Relaxed structures from a DFT study of Sb on Al's site in Al2O3 (R-3c)

They can include metastable forms and reference structures, such as a clean host or a free molecule. Learned potentials proposed many of the starting structures, and made any amorphous part.

A periodic cell (Al75O114Sb), relaxed in DD-r2SCAN (32.2% exact exchange):
190
Lattice="4.7188 10.8976 -4.2966 7.0782 -9.5354 -4.2966 -11.797 -1.3622 -4.2966" pbc="T T T"
O -0.722 -1.449 -11.823
O 1.636 0.111 -11.812
O -0.91 1.363 -11.819
Al 0.006 0.005 -10.98
Al 0.001 -2.716 -10.509
Al -2.338 1.361 -10.518
Al 2.362 1.366 -10.5
O -3.816 -4.07 -9.653
O 0.914 -4.084 -9.67
O -1.634 -2.828 -9.672
O 3.082 -2.831 -9.667
O -3.984 -1.257 -9.667
O 0.728 -1.251 -9.674
O 5.439 -1.245 -9.663
O -1.432 0 -9.672
O 3.274 0.005 -9.664
O -3.964 1.246 -9.709
O 0.73 1.253 -9.666
O 5.439 1.255 -9.659
O -1.62 2.836 -9.675
O 3.086 2.834 -9.659
O -3.791 4.088 -9.666
O 0.921 4.084 -9.663
O -1.63 5.34 -9.662
O -1.655 -5.31 -9.638
Al -4.723 -5.439 -8.82
Al 0 -5.435 -8.821
Al -2.329 -1.369 -8.833
Al 2.36 -1.361 -8.837
Al 7.075 -1.352 -8.83
Al -4.65 2.722 -8.83
Al 0.01 2.721 -8.83
Al 4.718 2.724 -8.818
Al -2.367 6.803 -8.82
Al -4.723 -8.17 -8.351
Al -2.363 -4.085 -8.351
Al 2.364 -4.085 -8.351
Al -4.648 -0.048 -8.378
Al 0.006 -0.002 -8.36
Al 9.435 0.006 -8.36
Al -2.316 4.113 -8.353
Al -4.719 8.169 -8.351
Al 4.716 0.001 -8.35
Al 2.361 4.088 -8.35
O -0.918 -9.532 -7.517
O -3.09 -8.284 -7.509
O -5.443 -6.7 -7.513
O -0.718 -6.7 -7.517
O -3.272 -5.452 -7.512
O 1.448 -5.443 -7.509
O -5.436 -4.206 -7.515
O -0.723 -4.198 -7.515
O 3.996 -4.197 -7.513
O -3.08 -2.617 -7.517
O 1.635 -2.619 -7.522
O 6.329 -2.591 -7.521
O -5.646 -1.362 -7.508
O -0.894 -1.375 -7.527
O 3.8 -1.366 -7.526
O 8.513 -1.347 -7.519
O -3.025 -0.136 -7.529
O 1.633 -0.115 -7.531
O 6.349 -0.095 -7.505
O -5.049 1.468 -7.511
O -0.705 1.473 -7.519
O 4 1.474 -7.502
O 8.72 1.472 -7.531
O 1.462 2.722 -7.505
O 6.16 2.727 -7.502
O -3.166 2.794 -7.492
O -5.436 3.965 -7.508
O -0.69 3.986 -7.521
O 3.995 3.972 -7.502
O 8.72 3.974 -7.526
O -7.808 5.621 -7.529
O -3.078 5.568 -7.515
O 1.635 5.565 -7.526
O -5.632 6.814 -7.517
O -0.914 6.81 -7.513
O -3.081 8.065 -7.512
Sb -7.079 1.362 -6.959
Al -7.075 -6.823 -6.679
Al -2.356 -6.813 -6.679
Al 2.356 -6.813 -6.679
Al -4.715 -2.73 -6.68
Al 0.001 -2.733 -6.684
Al 4.706 -2.722 -6.679
Al 9.426 -2.706 -6.688
Al 2.362 1.345 -6.688
Al -2.338 1.362 -6.688
Al 7.091 1.373 -6.688
Al -4.717 5.455 -6.68
Al 0.008 5.458 -6.679
Al 4.702 5.454 -6.688
Al -2.36 9.539 -6.679
Al 2.354 -9.535 -6.203
Al -4.714 -5.453 -6.203
Al 0.001 -5.454 -6.203
Al 4.712 -5.452 -6.203
Al -7.104 -1.452 -6.187
Al -2.353 -1.368 -6.212
Al 2.347 -1.381 -6.221
Al 7.068 -1.361 -6.207
Al -4.629 2.746 -6.187
Al 0.006 2.732 -6.207
Al 4.718 2.724 -6.18
Al -9.503 2.791 -6.187
Al -2.359 6.818 -6.203
Al 2.349 6.83 -6.221
Al 7.081 6.802 -6.207
O 3.076 -8.065 -5.368
O 0.911 -6.815 -5.363
O 5.629 -6.813 -5.371
O -1.633 -5.563 -5.368
O 3.076 -5.565 -5.366
O 7.774 -5.552 -5.357
O -8.725 -3.994 -5.356
O -3.993 -3.979 -5.371
O 0.72 -3.984 -5.369
O 5.439 -3.983 -5.366
O -6.158 -2.751 -5.357
O -1.448 -2.73 -5.378
O 3.265 -2.741 -5.378
O -3.995 -1.474 -5.373
O 0.716 -1.485 -5.376
O 5.435 -1.486 -5.37
O -1.633 0.103 -5.375
O 3.06 0.085 -5.412
O 0.903 1.353 -5.371
O -1.617 2.615 -5.356
O -3.977 4.216 -5.357
O 0.714 4.208 -5.37
O -1.451 5.454 -5.366
O 3.262 5.479 -5.412
O 0.712 6.715 -5.378
O 5.439 6.714 -5.371
O 3.074 8.295 -5.376
O 0.908 9.541 -5.369
O -8.731 -1.503 -5.342
O -6.368 0.048 -5.336
O -8.572 1.404 -5.336
O -3.772 1.363 -5.342
O 5.624 1.366 -5.313
O -6.296 2.634 -5.336
O 3.089 2.619 -5.313
O 5.442 4.187 -5.313
Al 4.716 -8.174 -4.54
Al -2.359 -4.089 -4.54
Al 2.351 -4.095 -4.533
Al 4.682 -0.059 -4.534
Al -9.45 -0.007 -4.524
Al -4.708 -0.008 -4.524
Al -0.022 -0.024 -4.536
Al -2.349 4.084 -4.523
Al 2.326 4.147 -4.534
Al 4.709 8.203 -4.536
Al 2.359 -6.814 -4.053
Al 4.72 -2.776 -4.056
Al -4.72 -2.73 -4.054
Al -0.005 -2.729 -4.063
Al 2.282 1.324 -4.081
Al -7.079 1.362 -4.062
Al -2.357 1.364 -4.054
Al -0.046 5.473 -4.056
Al 4.724 5.534 -4.081
O 1.626 -5.352 -3.209
O -0.917 -4.081 -3.234
O 3.797 -4.121 -3.224
O 1.628 -2.852 -3.222
O -3.086 -2.832 -3.225
O 4.002 -1.38 -3.195
O -5.438 -1.258 -3.213
O -0.744 -1.263 -3.23
O -3.275 0 -3.218
O 1.395 -0.037 -3.232
O 3.796 0.913 -3.214
O -5.444 1.246 -3.22
O -0.727 1.251 -3.221
O -3.086 2.835 -3.216
O 1.643 2.845 -3.211
O -0.925 4.086 -3.218
O 3.611 4.428 -3.214
O 1.522 5.397 -3.195
Al -2.368 -1.359 -2.387
Al 2.348 -1.382 -2.391
Al -0.007 2.723 -2.384
Al -0.009 -0.003 -1.916
O 0.905 -1.363 -1.079
O -1.641 -0.106 -1.081
O 0.72 1.471 -1.077

A periodic cell (Al75O114Sb, charge -1, net moment 1 μB), relaxed in DD-r2SCAN (32.2% exact exchange):
190
Lattice="4.7188 10.8976 -4.2966 7.0782 -9.5354 -4.2966 -11.797 -1.3622 -4.2966" pbc="T T T"
O -0.735 -1.54 -11.804
O 1.628 0.123 -11.816
O -1.117 1.002 -11.803
Al 0.002 -0.108 -10.94
Al -0.008 -2.768 -10.502
Al -2.415 1.29 -10.502
Al 2.448 1.35 -10.502
O -1.625 -5.337 -9.667
O -3.799 -4.062 -9.673
O 0.918 -4.098 -9.664
O -1.638 -2.845 -9.661
O 3.079 -2.836 -9.664
O -4.012 -1.257 -9.652
O 0.719 -1.289 -9.662
O 5.443 -1.267 -9.669
O 3.287 -0.02 -9.659
O -4.021 1.249 -9.659
O 0.754 1.213 -9.667
O 5.453 1.24 -9.652
O -1.686 2.826 -9.667
O -3.836 4.107 -9.662
O 0.931 4.133 -9.667
O -1.458 -0.034 -9.617
O 3.117 2.841 -9.617
O -1.661 5.365 -9.617
Al -4.729 -5.427 -8.888
Al -0.001 2.724 -8.884
Al 0.009 -5.457 -8.827
Al -2.372 -1.382 -8.814
Al 2.357 -1.372 -8.822
Al 7.077 -1.377 -8.83
Al -4.727 2.73 -8.822
Al 4.741 2.724 -8.814
Al -2.371 6.83 -8.814
Al -2.359 -4.097 -8.36
Al 2.367 -4.087 -8.357
Al -4.721 0.009 -8.354
Al 4.711 -0.006 -8.354
Al 9.419 0.002 -8.351
Al -4.728 8.177 -8.36
Al -0.009 -0.004 -8.338
Al -2.359 4.095 -8.338
Al 2.366 4.081 -8.338
Sb -4.719 -8.174 -7.73
O -0.811 -9.617 -7.533
O -2.67 -8.279 -7.506
O -0.66 -6.678 -7.507
O -5.652 -6.346 -7.506
O -3.281 -5.463 -7.519
O 1.463 -5.436 -7.513
O -0.72 -4.194 -7.516
O 3.99 -4.189 -7.526
O -5.424 -4.068 -7.533
O -3.067 -2.612 -7.512
O 1.635 -2.618 -7.52
O 6.354 -2.621 -7.523
O -0.91 -1.368 -7.504
O 3.798 -1.367 -7.521
O 8.515 -1.365 -7.52
O -5.638 -1.33 -7.514
O -3.088 -0.111 -7.513
O 1.634 -0.117 -7.52
O 6.329 -0.131 -7.514
O 8.593 1.423 -7.533
O -5.443 1.48 -7.521
O -0.727 1.476 -7.533
O 3.998 1.468 -7.513
O -3.278 2.728 -7.52
O 1.443 2.719 -7.533
O 6.153 2.736 -7.512
O -5.445 3.978 -7.52
O -0.718 3.977 -7.533
O 3.997 3.982 -7.504
O 8.73 3.976 -7.519
O -7.799 5.536 -7.513
O -3.089 5.557 -7.504
O 1.642 5.56 -7.52
O -5.632 6.806 -7.516
O -0.912 6.815 -7.513
O -3.088 8.047 -7.512
Al 2.363 -6.816 -6.69
Al -4.708 -2.669 -6.683
Al 0.003 -2.724 -6.68
Al 4.714 -2.723 -6.683
Al 9.43 -2.726 -6.69
Al 7.023 1.344 -6.683
Al -7.075 1.365 -6.683
Al -2.36 1.363 -6.682
Al 2.358 1.361 -6.682
Al -4.72 5.445 -6.68
Al 0.001 5.448 -6.682
Al 4.716 5.451 -6.68
Al -2.317 9.497 -6.683
Al -7.173 -6.76 -6.643
Al -2.268 -6.756 -6.643
Al 2.359 -9.545 -6.208
Al -4.754 -5.366 -6.205
Al 0.041 -5.434 -6.206
Al 4.708 -5.45 -6.232
Al -7.071 -1.358 -6.208
Al -2.345 -1.358 -6.201
Al 2.356 -1.359 -6.203
Al 7.07 -1.358 -6.208
Al -9.434 2.733 -6.232
Al -4.714 2.725 -6.203
Al -0.001 2.724 -6.226
Al 4.707 2.735 -6.201
Al -2.363 6.795 -6.201
Al 2.357 6.806 -6.203
Al 7.044 6.839 -6.206
O 5.504 -6.866 -5.504
O 7.817 -5.422 -5.504
O 3.057 -8.07 -5.376
O 0.922 -6.807 -5.364
O -1.604 -5.544 -5.365
O 3.074 -5.55 -5.371
O -8.723 -3.971 -5.364
O -3.987 -3.954 -5.362
O 0.73 -3.967 -5.368
O 5.418 -3.945 -5.396
O -6.161 -2.709 -5.355
O -1.444 -2.727 -5.367
O 3.262 -2.712 -5.368
O -8.697 -1.491 -5.376
O -3.985 -1.463 -5.372
O 0.716 -1.473 -5.381
O 5.43 -1.456 -5.381
O -6.335 0.111 -5.381
O -1.631 0.111 -5.378
O 3.081 0.116 -5.381
O -8.486 1.366 -5.396
O -3.8 1.359 -5.381
O 0.914 1.363 -5.39
O 5.618 1.367 -5.372
O -6.339 2.616 -5.368
O -1.636 2.612 -5.39
O 3.077 2.618 -5.378
O -3.994 4.202 -5.381
O 0.72 4.196 -5.39
O 5.442 4.199 -5.367
O -1.448 5.443 -5.378
O 3.276 5.443 -5.381
O 0.717 6.697 -5.381
O 5.429 6.702 -5.368
O 3.075 8.267 -5.368
O 0.904 9.517 -5.381
Al 4.704 -8.194 -4.591
Al -9.414 -0.003 -4.591
Al -2.351 -4.084 -4.525
Al 2.361 -4.075 -4.531
Al -4.707 0.006 -4.534
Al 0.003 0.009 -4.538
Al 4.706 0.007 -4.534
Al -2.354 4.078 -4.538
Al 2.349 4.085 -4.538
Al 4.707 8.168 -4.531
Al 2.367 -6.806 -4.063
Al -4.711 -2.728 -4.058
Al -0.004 -2.718 -4.06
Al 4.73 -2.71 -4.054
Al -7.072 1.345 -4.054
Al -2.342 1.37 -4.051
Al 2.343 1.373 -4.051
Al -0.002 5.429 -4.051
Al 4.714 5.442 -4.06
O 1.458 -0.038 -3.275
O -3.121 2.842 -3.275
O 1.662 5.368 -3.275
O 1.631 -5.337 -3.22
O -0.911 -4.086 -3.224
O 3.752 -4.044 -3.211
O -3.076 -2.838 -3.225
O 1.615 -2.826 -3.216
O -5.412 -1.264 -3.218
O -0.728 -1.262 -3.23
O 3.998 -1.244 -3.224
O -3.268 0.002 -3.226
O -5.436 1.245 -3.224
O -0.711 1.241 -3.239
O 3.99 1.255 -3.226
O 1.639 2.85 -3.239
O -0.929 4.08 -3.239
O 3.815 4.087 -3.23
Al -2.359 -1.368 -2.386
Al 2.361 -1.356 -2.394
Al -0.001 2.724 -2.25
Al 0.005 -0.009 -1.936
O 0.833 1.389 -1.207
O 0.909 -1.374 -1.074
O -1.653 -0.146 -1.099

A periodic cell (Al75O114Sb, charge +2), relaxed in r2SCAN:
190
Lattice="4.7594 10.9914 -4.332 7.1392 -9.6175 -4.332 -11.8986 -1.3739 -4.332" pbc="T T T"
O -0.728 -1.487 -11.917
O 1.65 0.113 -11.918
O -0.92 1.373 -11.914
Al -0.003 -0.003 -11.076
Al 0.002 -2.749 -10.586
Al -2.383 1.373 -10.585
Al 2.379 1.374 -10.59
O -3.832 -4.128 -9.752
O 0.727 -1.261 -9.751
O 5.487 1.26 -9.751
O 0.924 4.122 -9.751
O -1.641 -5.374 -9.742
O 0.925 -4.119 -9.743
O -1.651 -2.858 -9.749
O 3.112 -2.859 -9.745
O -4.038 -1.266 -9.748
O 5.488 -1.265 -9.747
O -1.46 0 -9.747
O 3.3 0.002 -9.745
O -4.036 1.26 -9.744
O 0.73 1.262 -9.745
O -1.653 2.856 -9.745
O 3.107 2.857 -9.745
O -3.836 4.115 -9.742
O -1.65 5.38 -9.743
Al -4.762 -5.492 -8.902
Al 0.007 -5.485 -8.893
Al -2.383 -1.377 -8.914
Al 2.379 -1.38 -8.928
Al 7.143 -1.375 -8.914
Al -4.755 2.748 -8.901
Al -0.006 2.751 -8.928
Al 4.764 2.75 -8.928
Al -2.374 6.857 -8.893
Al -4.763 -8.24 -8.398
Al -2.382 -4.121 -8.42
Al 2.378 -4.124 -8.421
Al -4.743 0.015 -8.42
Al -0.019 -0.006 -8.436
Al 4.773 -0.013 -8.436
Al 9.518 -0.002 -8.42
Al -2.381 4.123 -8.421
Al 2.383 4.141 -8.436
Al -4.762 8.239 -8.398
O -0.924 -9.619 -7.586
O -3.107 -8.356 -7.586
O -5.491 -6.758 -7.577
O -0.731 -6.76 -7.582
O -3.304 -5.497 -7.585
O 1.456 -5.494 -7.577
O -5.493 -4.233 -7.581
O -0.733 -4.235 -7.578
O 4.027 -4.23 -7.577
O -3.112 -2.638 -7.585
O 1.643 -2.637 -7.581
O 6.41 -2.636 -7.585
O -5.676 -1.373 -7.578
O -0.926 -1.374 -7.582
O 3.832 -1.369 -7.571
O 8.599 -1.376 -7.585
O -3.109 -0.112 -7.585
O 1.644 -0.121 -7.59
O 6.411 -0.115 -7.582
O -5.485 1.491 -7.575
O -0.722 1.486 -7.571
O 4.041 1.484 -7.59
O 8.792 1.483 -7.578
O -3.297 2.749 -7.577
O 6.22 2.742 -7.581
O 1.452 2.758 -7.59
O -5.485 4.009 -7.574
O -0.726 4.016 -7.581
O 4.027 4.003 -7.571
O 8.788 4.008 -7.577
O -7.867 5.603 -7.581
O -3.107 5.607 -7.577
O 1.652 5.61 -7.582
O -5.681 6.868 -7.577
O -0.922 6.873 -7.578
O -3.109 8.134 -7.582
Al 2.379 1.374 -6.913
Al -7.139 -6.874 -6.736
Al -2.381 -6.866 -6.744
Al 2.375 -6.869 -6.736
Al -4.75 -2.763 -6.737
Al -0.016 -2.753 -6.745
Al 4.765 -2.753 -6.744
Al 9.526 -2.733 -6.737
Al -7.096 1.436 -6.689
Al -2.387 1.371 -6.744
Al 7.151 1.363 -6.745
Al -4.757 5.498 -6.736
Al 0.002 5.511 -6.745
Al 4.76 5.503 -6.744
Al -2.376 9.616 -6.744
Al 2.378 -9.615 -6.254
Al -4.762 -5.498 -6.254
Al 0.001 -5.493 -6.253
Al -2.399 -1.385 -6.272
Al 2.366 -1.422 -6.287
Al 7.157 -1.385 -6.272
Al -0.035 2.783 -6.287
Al 4.807 2.76 -6.287
Al -2.379 6.867 -6.253
Al 2.379 6.891 -6.272
Al 4.738 -5.485 -6.25
Al -7.108 -1.397 -6.211
Al -9.516 2.786 -6.211
Al -4.74 2.761 -6.25
Al 7.14 6.846 -6.25
O 3.104 -8.131 -5.411
O 0.919 -6.867 -5.413
O 5.669 -6.87 -5.409
O -1.65 -5.606 -5.415
O 3.102 -5.606 -5.41
O 7.862 -5.611 -5.413
O -8.785 -4.021 -5.409
O -4.03 -4.012 -5.417
O 0.729 -4.005 -5.412
O 5.484 -4.015 -5.411
O -6.214 -2.762 -5.41
O -1.458 -2.741 -5.416
O 3.301 -2.745 -5.409
O -8.786 -1.48 -5.435
O -4.039 -1.487 -5.42
O 0.731 -1.477 -5.412
O 5.51 -1.512 -5.426
O -6.411 0.118 -5.413
O -1.685 0.105 -5.426
O 3.158 0.106 -5.435
O 0.892 1.334 -5.435
O -8.605 1.374 -5.435
O -3.84 1.379 -5.411
O 5.672 1.371 -5.412
O -6.405 2.647 -5.409
O -1.649 2.634 -5.409
O 3.088 2.682 -5.435
O -4.027 4.238 -5.41
O 0.735 4.226 -5.412
O 5.485 4.232 -5.409
O -1.454 5.493 -5.412
O 3.313 5.528 -5.426
O 0.734 6.754 -5.416
O 5.494 6.757 -5.411
O 3.111 8.363 -5.42
O 0.919 9.617 -5.417
Al 4.745 -8.243 -4.561
Al -2.381 -4.118 -4.582
Al 2.377 -4.127 -4.569
Al -0.112 -0.069 -4.585
Al 4.874 -0.062 -4.585
Al -9.519 0 -4.563
Al -4.756 0 -4.57
Al -2.383 4.125 -4.569
Al 2.375 4.252 -4.585
Al 4.757 8.24 -4.57
Al 2.381 -6.87 -4.089
Al 0.004 -2.77 -4.088
Al 4.757 -2.771 -4.088
Al -4.759 -2.747 -4.088
Al -7.135 1.374 -4.066
Al -2.4 1.387 -4.088
Sb 2.379 1.374 -4.096
Al -0.022 5.502 -4.088
Al 4.78 5.506 -4.088
O -0.923 -4.122 -3.253
O -3.109 -2.857 -3.253
O -5.489 -1.261 -3.253
O 4.035 -1.243 -3.259
O -0.715 1.248 -3.259
O 3.817 4.116 -3.259
O 1.649 -5.389 -3.245
O 3.834 -4.125 -3.242
O 1.653 -2.866 -3.243
O -0.731 -1.269 -3.246
O 1.446 -0.074 -3.234
O -3.3 0.003 -3.249
O -5.488 1.264 -3.245
O 4.099 1.29 -3.234
O -3.11 2.863 -3.242
O 1.592 2.905 -3.234
O -0.929 4.122 -3.243
O 1.646 5.389 -3.246
Al -2.398 -1.375 -2.405
Al 2.412 -1.443 -2.357
Al -0.076 2.754 -2.357
Al -0.036 -0.016 -1.879
O 0.927 -1.377 -1.081
O -1.665 -0.108 -1.078
O 0.732 1.479 -1.103

A periodic cell (Al75O114Sb), relaxed in r2SCAN:
190
Lattice="4.7594 10.9914 -4.332 7.1392 -9.6175 -4.332 -11.8986 -1.3739 -4.332" pbc="T T T"
O -0.729 -1.462 -11.921
O 1.65 0.111 -11.909
O -0.918 1.375 -11.916
Al 0.006 0.004 -11.073
Al 0.001 -2.74 -10.593
Al -2.358 1.373 -10.603
Al 2.383 1.377 -10.583
O -1.648 -2.853 -9.752
O 0.734 -1.262 -9.754
O -1.445 0 -9.752
O -3.998 1.256 -9.791
O -1.634 2.86 -9.755
O -1.667 -5.357 -9.72
O -3.848 -4.106 -9.733
O 0.922 -4.118 -9.749
O 3.109 -2.855 -9.747
O -4.018 -1.268 -9.747
O 5.486 -1.256 -9.742
O 3.302 0.005 -9.743
O 0.735 1.263 -9.744
O 5.486 1.265 -9.737
O 3.112 2.859 -9.738
O -3.824 4.123 -9.747
O 0.928 4.12 -9.742
O -1.645 5.385 -9.741
Al -4.764 -5.486 -8.895
Al 0.001 -5.481 -8.892
Al -2.349 -1.381 -8.908
Al 2.38 -1.373 -8.912
Al 7.136 -1.364 -8.905
Al -4.69 2.746 -8.909
Al 0.01 2.745 -8.905
Al 4.759 2.748 -8.894
Al -2.387 6.861 -8.895
Al -4.764 -8.24 -8.417
Al -2.383 -4.121 -8.418
Al 2.385 -4.12 -8.417
Al -4.689 -0.051 -8.447
Al 0.005 -0.002 -8.427
Al 4.757 0 -8.417
Al 9.517 0.006 -8.427
Al -2.337 4.147 -8.418
Al 2.381 4.123 -8.417
Al -4.759 8.24 -8.418
O -0.928 -9.614 -7.574
O -3.12 -8.356 -7.566
O -5.49 -6.758 -7.574
O -0.723 -6.756 -7.574
O -3.301 -5.499 -7.575
O 1.462 -5.486 -7.566
O -5.483 -4.242 -7.577
O -0.729 -4.233 -7.577
O 4.031 -4.233 -7.574
O -3.107 -2.64 -7.58
O 1.649 -2.641 -7.584
O 6.385 -2.614 -7.582
O -5.694 -1.373 -7.57
O -0.903 -1.387 -7.589
O 3.832 -1.378 -7.588
O 8.587 -1.359 -7.581
O -3.054 -0.136 -7.591
O 1.646 -0.117 -7.593
O 6.404 -0.096 -7.567
O -5.101 1.483 -7.584
O -0.712 1.486 -7.581
O 4.034 1.487 -7.565
O 8.796 1.484 -7.593
O 1.473 2.745 -7.567
O -3.197 2.815 -7.554
O 6.213 2.75 -7.565
O -5.483 3.999 -7.57
O -0.697 4.02 -7.582
O 4.029 4.006 -7.565
O 8.795 4.008 -7.588
O -3.104 5.616 -7.577
O 1.649 5.613 -7.588
O -7.875 5.667 -7.591
O -5.68 6.873 -7.58
O -0.923 6.868 -7.574
O -3.107 8.135 -7.575
Sb -7.14 1.374 -7.02
Al -7.136 -6.882 -6.736
Al -2.377 -6.872 -6.736
Al 2.376 -6.872 -6.736
Al -4.756 -2.754 -6.737
Al 0 -2.756 -6.741
Al 4.747 -2.746 -6.736
Al 9.507 -2.73 -6.745
Al -2.359 1.374 -6.745
Al 2.382 1.356 -6.747
Al 7.153 1.385 -6.747
Al -4.757 5.502 -6.737
Al 0.008 5.505 -6.736
Al 4.742 5.502 -6.747
Al -2.38 9.621 -6.736
Al 2.374 -9.617 -6.251
Al -4.754 -5.5 -6.252
Al 0.001 -5.501 -6.251
Al 4.753 -5.499 -6.252
Al -2.374 -1.38 -6.261
Al 2.367 -1.393 -6.271
Al 7.13 -1.373 -6.257
Al 0.005 2.755 -6.257
Al -2.379 6.876 -6.252
Al 2.369 6.889 -6.271
Al 7.142 6.861 -6.257
Al -7.163 -1.46 -6.234
Al 4.759 2.748 -6.234
Al -9.582 2.81 -6.234
Al -4.674 2.77 -6.234
O 3.086 0.086 -5.459
O 3.29 5.527 -5.459
O 3.104 -8.134 -5.411
O 0.92 -6.873 -5.406
O 5.677 -6.872 -5.415
O -1.648 -5.611 -5.411
O 3.103 -5.612 -5.41
O 7.84 -5.6 -5.401
O -8.799 -4.027 -5.401
O -4.028 -4.013 -5.415
O 0.726 -4.017 -5.412
O 5.486 -4.017 -5.409
O -6.211 -2.775 -5.401
O -1.46 -2.753 -5.422
O 3.294 -2.763 -5.423
O -8.806 -1.513 -5.388
O -4.028 -1.488 -5.417
O 0.722 -1.497 -5.42
O 5.482 -1.499 -5.415
O -6.422 0.037 -5.362
O -1.647 0.105 -5.42
O -8.656 1.42 -5.362
O -3.806 1.374 -5.388
O 0.91 1.365 -5.415
O 5.671 1.378 -5.358
O -1.632 2.637 -5.401
O 3.117 2.642 -5.358
O -6.341 2.664 -5.362
O 0.72 4.244 -5.415
O 5.489 4.223 -5.358
O -4.011 4.253 -5.401
O -1.463 5.501 -5.409
O 0.719 6.772 -5.423
O 5.486 6.772 -5.415
O 3.101 8.366 -5.42
O 0.917 9.623 -5.412
Al 4.757 -8.244 -4.58
Al -2.379 -4.123 -4.58
Al 2.372 -4.129 -4.573
Al 4.723 -0.06 -4.577
Al -9.533 -0.007 -4.56
Al -4.747 -0.009 -4.56
Al -0.022 -0.024 -4.576
Al -2.369 4.12 -4.563
Al 2.346 4.182 -4.577
Al 4.75 8.274 -4.576
Al 2.38 -6.872 -4.085
Al -4.761 -2.754 -4.085
Al -0.005 -2.752 -4.095
Al 4.76 -2.798 -4.086
Al 2.3 1.338 -4.115
Al -7.14 1.374 -4.094
Al -2.378 1.376 -4.086
Al -0.044 5.52 -4.086
Al 4.767 5.582 -4.115
O 3.83 -4.155 -3.25
O -0.924 -4.116 -3.261
O -3.112 -2.856 -3.252
O -0.75 -1.274 -3.257
O 1.408 -0.036 -3.259
O 3.835 0.928 -3.252
O 3.645 4.458 -3.252
O 1.64 -5.397 -3.235
O 1.642 -2.875 -3.249
O 4.036 -1.387 -3.222
O -5.483 -1.272 -3.234
O -3.302 0 -3.245
O -5.49 1.256 -3.242
O -0.733 1.262 -3.248
O -3.112 2.859 -3.243
O 1.657 2.869 -3.238
O -0.933 4.121 -3.245
O 1.539 5.441 -3.222
Al -2.387 -1.371 -2.409
Al 2.369 -1.393 -2.413
Al -0.008 2.747 -2.405
Al -0.008 -0.003 -1.93
O 0.914 -1.375 -1.088
O -1.654 -0.107 -1.09
O 0.725 1.484 -1.085
